Relaxed structures from a DFT study of CO2 adsorbed on amorphous SiO2 with 4.1 OH per nm²

They can include metastable forms and reference structures, such as a clean host or a free molecule. Learned potentials proposed many of the starting structures, and made any amorphous part.

A slab (CH12O62Si29), relaxed in r2SCAN+rVV10 with the first 34 atoms held:
104
Lattice="12.0481 0 0 -0.1842 12.0409 0 0 0 28" pbc="T T F"
H 6.495 8.504 5
H 1.397 2.37 5.221
H 5.891 4.253 5.189
H 11.44 11.547 5.236
O 0.269 11.591 5.618
O 0.771 2.226 5.933
O 8.161 3.645 6.092
H 10.633 4.226 6.212
Si 6.606 3.958 6.436
Si 6.571 8.685 6.449
Si 0.771 0.764 6.654
O 7.192 10.182 6.744
H 2.94 4.14 6.884
Si 9.444 3.98 7.027
O 5.941 2.668 7.147
O 7.549 7.546 7.092
O 5.076 8.57 7.086
O 2.237 0.405 7.21
O 6.488 5.182 7.481
O 9.145 0.083 7.704
O 11.695 0.874 7.784
O 9.067 5.368 7.81
O 3.884 10.753 7.875
O 9.703 2.679 7.951
Si 7.654 6.183 7.968
Si 7.948 10.878 8
Si 3.326 0.06 8.346
Si 10.2 1.178 8.301
Si 4.285 9.267 8.312
O 8.806 9.659 8.647
O 2.967 8.441 8.835
O 6.863 11.426 9.101
O 5.329 9.28 9.562
O 2.308 11.819 9.685
Si 3.017 4.294 8.329
O 3.011 5.891 8.454
O 4.471 1.165 8.66
Si 5.368 2.515 8.67
O 4.387 3.749 8.986
O 1.811 3.592 9.159
O 7.323 6.418 9.537
Si 2.853 7.018 9.568
O 6.531 2.623 9.809
O 10.355 1.095 9.902
Si 9.198 9.474 10.214
O 1.409 6.781 10.275
O 10.684 9.997 10.501
O 11.732 3.278 10.55
O 4.136 7.026 10.572
Si 1.3 3.305 10.671
O 9.002 7.961 10.713
Si 7.108 11.491 10.705
O 9.044 3.181 10.774
Si 10.453 2.364 10.913
Si 4.963 8.398 10.908
O 7.966 0.862 11.033
Si 7.61 2.436 11.01
Si 7.658 7.081 10.966
Si 2.017 0.275 11.146
O 8.181 10.362 11.103
O 1.945 1.909 11.221
O 0.347 11.765 11.389
O 6.407 7.993 11.491
O 1.692 4.566 11.651
Si 1.182 6.116 11.741
O 5.867 11.319 11.727
Si 11.429 10.561 11.819
O 3.97 9.242 11.857
O 7.952 6.055 12.172
O 2.786 11.621 12.263
O 10.728 1.827 12.403
O 11.72 6.135 12.35
O 0.212 9.287 12.369
O 7.139 2.757 12.523
O 1.972 7.165 12.714
O 10.371 11.214 12.887
Si 3.377 10.273 12.959
Si 1.177 8.445 13.372
Si 5.957 11.275 13.38
Si 10.308 0.696 13.47
O 4.89 5.545 13.487
H 8.023 10.425 13.482
Si 8.243 6.471 13.728
O 8.751 0.929 13.808
Si 11.203 6.596 13.841
O 9.715 7.185 13.765
Si 7.389 1.849 13.874
O 2.27 9.511 13.874
O 7.147 10.265 13.855
O 4.582 10.666 13.94
O 6.231 0.726 13.951
H 7.074 8.383 14.145
C 4.519 6.393 14.189
O 7.125 7.435 14.353
O 0.166 7.737 14.432
O 8.326 5.129 14.643
O 11.265 0.955 14.75
O 11.105 5.304 14.833
H 11.827 4.676 14.906
H 9.228 4.936 14.948
O 4.125 7.23 14.889
H 7.525 3.703 15.059
O 7.326 2.755 15.184
H 11.19 0.384 15.516

A slab (CH12O62Si29), relaxed in r2SCAN+rVV10 with the first 34 atoms held:
104
Lattice="12.0481 0 0 -0.1842 12.0409 0 0 0 28" pbc="T T F"
H 6.495 8.504 5
H 1.397 2.37 5.221
H 5.891 4.253 5.189
H 11.44 11.547 5.236
O 0.269 11.591 5.618
O 0.771 2.226 5.933
O 8.161 3.645 6.092
H 10.633 4.226 6.212
Si 6.606 3.958 6.436
Si 6.571 8.685 6.449
Si 0.771 0.764 6.654
O 7.192 10.182 6.744
H 2.94 4.14 6.884
Si 9.444 3.98 7.027
O 5.941 2.668 7.147
O 7.549 7.546 7.092
O 5.076 8.57 7.086
O 2.237 0.405 7.21
O 6.488 5.182 7.481
O 9.145 0.083 7.704
O 11.695 0.874 7.784
O 9.067 5.368 7.81
O 3.884 10.753 7.875
O 9.703 2.679 7.951
Si 7.654 6.183 7.968
Si 7.948 10.878 8
Si 3.326 0.06 8.346
Si 10.2 1.178 8.301
Si 4.285 9.267 8.312
O 8.806 9.659 8.647
O 2.967 8.441 8.835
O 6.863 11.426 9.101
O 5.329 9.28 9.562
O 2.308 11.819 9.685
Si 3.015 4.288 8.33
O 2.994 5.883 8.465
O 4.47 1.166 8.661
Si 5.368 2.515 8.669
O 4.389 3.751 8.987
O 1.816 3.562 9.151
O 7.323 6.417 9.536
Si 2.848 7.02 9.572
O 6.534 2.623 9.807
O 10.356 1.096 9.902
Si 9.197 9.471 10.215
O 1.406 6.795 10.284
O 10.684 9.995 10.501
O 11.737 3.275 10.555
O 4.138 7.023 10.569
Si 1.305 3.303 10.668
O 9.003 7.958 10.713
Si 7.107 11.49 10.705
O 9.048 3.178 10.783
Si 10.457 2.362 10.917
Si 4.963 8.396 10.909
O 7.97 0.86 11.03
Si 7.612 2.433 11.009
Si 7.659 7.079 10.966
Si 2.015 0.271 11.145
O 8.18 10.361 11.104
O 1.947 1.908 11.243
O 0.338 11.775 11.383
O 6.411 7.995 11.487
O 1.712 4.571 11.627
Si 1.186 6.115 11.746
O 5.865 11.325 11.726
Si 11.431 10.562 11.815
O 3.971 9.243 11.855
O 7.944 6.047 12.168
O 2.777 11.605 12.255
O 10.738 1.823 12.407
O 11.724 6.122 12.353
O 0.231 9.301 12.363
O 7.127 2.754 12.518
O 1.972 7.163 12.721
O 10.37 11.209 12.886
Si 3.374 10.266 12.96
Si 1.175 8.442 13.371
H 8.006 10.389 13.449
Si 5.953 11.276 13.379
Si 10.299 0.689 13.465
Si 8.244 6.456 13.728
O 9.709 7.186 13.749
O 8.746 0.934 13.799
Si 11.197 6.591 13.841
Si 7.382 1.85 13.873
O 2.281 9.493 13.885
O 7.138 10.261 13.851
O 4.577 10.669 13.94
O 6.226 0.727 13.952
H 7.028 8.33 14.134
O 1.155 3.356 14.444
O 7.115 7.393 14.367
O 0.151 7.747 14.424
C 1.683 2.323 14.543
O 2.234 1.312 14.638
O 8.361 5.104 14.626
O 11.249 0.936 14.758
H 11.793 4.633 14.82
O 11.105 5.308 14.838
H 9.273 4.933 14.92
H 7.558 3.698 15.065
O 7.316 2.757 15.18
H 11.229 0.297 15.473

A slab (CH12O62Si29), relaxed in r2SCAN+rVV10 with the first 34 atoms held:
104
Lattice="12.0481 0 0 -0.1842 12.0409 0 0 0 28" pbc="T T F"
H 6.495 8.504 5
H 1.397 2.37 5.221
H 5.891 4.253 5.189
H 11.44 11.547 5.236
O 0.269 11.591 5.618
O 0.771 2.226 5.933
O 8.161 3.645 6.092
H 10.633 4.226 6.212
Si 6.606 3.958 6.436
Si 6.571 8.685 6.449
Si 0.771 0.764 6.654
O 7.192 10.182 6.744
H 2.94 4.14 6.884
Si 9.444 3.98 7.027
O 5.941 2.668 7.147
O 7.549 7.546 7.092
O 5.076 8.57 7.086
O 2.237 0.405 7.21
O 6.488 5.182 7.481
O 9.145 0.083 7.704
O 11.695 0.874 7.784
O 9.067 5.368 7.81
O 3.884 10.753 7.875
O 9.703 2.679 7.951
Si 7.654 6.183 7.968
Si 7.948 10.878 8
Si 3.326 0.06 8.346
Si 10.2 1.178 8.301
Si 4.285 9.267 8.312
O 8.806 9.659 8.647
O 2.967 8.441 8.835
O 6.863 11.426 9.101
O 5.329 9.28 9.562
O 2.308 11.819 9.685
Si 3.022 4.296 8.328
O 3.01 5.893 8.453
O 4.468 1.169 8.661
Si 5.369 2.517 8.671
O 4.399 3.761 8.976
O 1.823 3.594 9.165
O 7.319 6.414 9.537
Si 2.848 7.019 9.567
O 6.537 2.623 9.807
O 10.354 1.093 9.902
Si 9.192 9.469 10.215
O 1.402 6.783 10.269
O 11.728 3.289 10.537
O 10.678 9.987 10.506
O 4.131 7.022 10.574
Si 1.296 3.309 10.671
O 8.997 7.956 10.713
Si 7.104 11.489 10.704
O 9.048 3.182 10.757
Si 10.457 2.368 10.905
Si 4.958 8.398 10.911
O 7.964 0.859 11.045
Si 7.62 2.433 11.004
Si 7.652 7.079 10.967
Si 2.003 0.275 11.141
O 8.175 10.359 11.103
O 1.912 1.904 11.22
O 0.33 11.766 11.369
O 6.404 7.995 11.488
O 1.676 4.574 11.655
Si 1.163 6.125 11.736
O 5.855 11.32 11.716
O 3.962 9.252 11.848
Si 11.42 10.566 11.817
O 4.363 3.306 12.009
O 7.938 6.052 12.174
O 11.699 6.149 12.338
O 2.756 11.616 12.268
O 10.726 1.838 12.398
O 0.216 9.306 12.377
O 7.174 2.776 12.524
C 4.702 4.242 12.608
O 1.956 7.167 12.71
O 10.363 11.224 12.885
Si 3.367 10.273 12.956
O 5.029 5.177 13.21
Si 1.169 8.446 13.373
Si 5.948 11.286 13.368
Si 10.316 0.707 13.47
H 8.012 10.424 13.478
Si 8.22 6.47 13.736
O 8.764 0.947 13.831
Si 11.184 6.601 13.832
O 9.695 7.183 13.763
O 6.234 0.741 13.926
Si 7.4 1.857 13.876
O 2.282 9.491 13.884
O 7.135 10.277 13.85
O 4.571 10.683 13.933
H 7.033 8.365 14.129
O 7.11 7.43 14.369
O 0.15 7.74 14.427
O 8.321 5.122 14.643
O 11.289 0.961 14.738
O 11.097 5.304 14.819
H 11.829 4.689 14.9
H 9.228 4.934 14.935
H 7.518 3.711 15.068
O 7.29 2.766 15.179
H 11.218 0.391 15.505

A slab (CH12O62Si29), relaxed in r2SCAN+rVV10 with the first 34 atoms held:
104
Lattice="12.0481 0 0 -0.1842 12.0409 0 0 0 28" pbc="T T F"
H 6.495 8.504 5
H 1.397 2.37 5.221
H 5.891 4.253 5.189
H 11.44 11.547 5.236
O 0.269 11.591 5.618
O 0.771 2.226 5.933
O 8.161 3.645 6.092
H 10.633 4.226 6.212
Si 6.606 3.958 6.436
Si 6.571 8.685 6.449
Si 0.771 0.764 6.654
O 7.192 10.182 6.744
H 2.94 4.14 6.884
Si 9.444 3.98 7.027
O 5.941 2.668 7.147
O 7.549 7.546 7.092
O 5.076 8.57 7.086
O 2.237 0.405 7.21
O 6.488 5.182 7.481
O 9.145 0.083 7.704
O 11.695 0.874 7.784
O 9.067 5.368 7.81
O 3.884 10.753 7.875
O 9.703 2.679 7.951
Si 7.654 6.183 7.968
Si 7.948 10.878 8
Si 3.326 0.06 8.346
Si 10.2 1.178 8.301
Si 4.285 9.267 8.312
O 8.806 9.659 8.647
O 2.967 8.441 8.835
O 6.863 11.426 9.101
O 5.329 9.28 9.562
O 2.308 11.819 9.685
Si 2.974 4.282 8.337
O 2.971 5.878 8.482
Si 5.335 2.522 8.639
O 4.463 1.164 8.654
O 4.348 3.739 8.989
O 1.772 3.54 9.15
O 7.339 6.422 9.541
Si 2.873 7.02 9.592
O 6.554 2.639 9.687
O 10.302 1.101 9.912
Si 9.259 9.481 10.196
O 1.478 6.753 10.374
O 10.83 9.77 10.402
O 11.699 3.232 10.603
O 4.178 7.038 10.566
Si 1.271 3.242 10.669
O 8.987 7.998 10.731
Si 7.184 11.547 10.704
O 8.998 3.24 10.754
Si 10.371 2.372 10.925
Si 4.989 8.415 10.916
Si 7.537 2.539 10.953
Si 7.664 7.099 10.97
O 7.884 0.97 11.129
O 8.39 10.536 11.057
Si 1.997 0.216 11.153
O 1.876 1.839 11.234
O 0.338 11.631 11.351
O 6.436 8.033 11.489
O 1.74 4.464 11.649
Si 11.716 10.211 11.661
O 5.957 11.275 11.724
Si 1.284 6.017 11.811
O 4.022 9.263 11.879
O 0.717 9.056 12.037
O 7.959 6.091 12.189
O 6.847 3.054 12.312
O 2.77 11.594 12.279
O 10.508 1.851 12.442
O 11.815 6.052 12.401
O 2.143 6.95 12.845
O 10.667 10.462 12.939
Si 3.449 10.293 12.986
Si 1.403 8.327 13.338
Si 6.03 11.434 13.367
Si 8.288 6.562 13.726
O 9.789 7.198 13.72
O 6.303 0.937 13.792
Si 6.955 2.413 13.81
C 10.902 11.421 13.825
Si 11.273 6.6 13.852
O 2.428 9.426 13.919
O 4.653 10.806 13.919
Si 9.995 1.677 13.954
O 7.247 10.545 13.97
H 8.13 10.94 14.005
H 7.252 8.559 14.102
O 9.939 0.013 14.167
O 8.535 2.243 14.197
O 7.233 7.615 14.316
O 0.214 7.823 14.322
O -0.068 11.729 14.263
O 8.23 5.223 14.652
H 11.542 4.521 14.826
O 6.191 3.301 14.899
O 11.183 5.406 14.947
O 11.038 2.372 14.982
H 6.637 4.141 15.08
H 9.053 5.016 15.114
H 11.806 1.821 15.18
